Relaxed structures: Im-3m Cs(111) on Fd-3m LiZn(111)

1 cell of Cs(111) on 4 of LiZn(111), with [1-10] along [10-1]; the film is strained by −1.4% and −1.4% in the plane and +1.4% along its normal. The learned potential PET-MAD placed the film on the substrate, for up to three pairs of terminations. DFT then relaxed up to 6 Å on each side of the interface, with the rest of the substrate held and the rest of the film rigid, and the same atoms of each slab alone.

The interface (Cs7Li32Zn32), relaxed in r2SCAN+rVV10:
71
Lattice="8.5933 0 0 -4.2967 7.442 0 0 0 40.32" pbc="T T F"
Li 0 0.005 7.41
Li 4.297 0.005 7.41
Li -2.148 3.726 7.41
Li 2.148 3.726 7.41
Zn 2.147 1.242 8.605
Zn 6.443 1.242 8.605
Zn -0.002 4.963 8.605
Zn 4.295 4.963 8.605
Zn -0.001 2.482 9.074
Zn 4.296 2.482 9.074
Zn -2.149 6.203 9.074
Zn 2.148 6.203 9.074
Li 0.002 0.002 10.079
Li 4.298 0.002 10.079
Li -2.147 3.722 10.079
Li 2.15 3.722 10.079
Li 2.15 1.242 11.089
Li 6.447 1.242 11.089
Li 0.002 4.963 11.089
Li 4.298 4.963 11.089
Zn 0 2.482 11.798
Zn 4.297 2.482 11.798
Zn -2.148 6.203 11.798
Zn 2.148 6.203 11.798
Zn 0 0 12.702
Zn 4.297 0 12.702
Zn -2.148 3.721 12.702
Zn 2.148 3.721 12.702
Li 2.148 1.24 13.579
Li 6.445 1.24 13.579
Li 0 4.961 13.579
Li 4.297 4.961 13.579
Li 0 2.481 14.456
Li 4.297 2.481 14.456
Li -2.148 6.202 14.456
Li 2.148 6.202 14.456
Zn 0 0 15.333
Zn 4.297 0 15.333
Zn -2.148 3.721 15.333
Zn 2.148 3.721 15.333
Zn 2.088 1.281 16.28
Zn 6.383 1.275 16.299
Zn -0.061 4.996 16.282
Zn 4.232 4.993 16.282
Li -2.199 6.232 17.016
Li -0.034 2.516 17.065
Li 4.234 2.515 17.061
Li 2.099 6.211 17.065
Li 4.29 0.01 17.938
Li 8.568 0.011 17.934
Li 6.43 3.721 17.938
Li 2.136 3.726 18.02
Zn 2.168 1.228 18.996
Zn 6.468 1.225 19.019
Zn 0.026 4.944 19.013
Zn 4.312 4.945 19.004
Zn -2.171 6.208 19.491
Zn -0.022 2.493 19.586
Zn 4.271 2.491 19.583
Zn 2.123 6.213 19.589
Li -2.16 3.816 20.477
Li -4.233 7.41 20.464
Li -0.105 7.399 20.476
Li 2.12 3.733 20.755
Cs 6.41 1.212 22.976
Cs -2.253 6.202 23.589
Cs 2.035 3.726 25.595
Cs 6.296 1.26 27.607
Cs -2.29 6.226 29.517
Cs 2.002 3.743 31.217
Cs 6.307 1.275 32.922

The strained slab of Im-3m Cs(111) alone (Cs7), relaxed in r2SCAN+rVV10:
7
Lattice="8.5933 0 0 -4.2967 7.442 0 0 0 24" pbc="T T F"
Cs 6.172 1.375 6.702
Cs -2.424 6.342 8.409
Cs 1.877 3.833 10.14
Cs 6.186 1.329 11.983
Cs -2.399 6.295 13.892
Cs 1.892 3.811 15.592
Cs 6.197 1.344 17.298
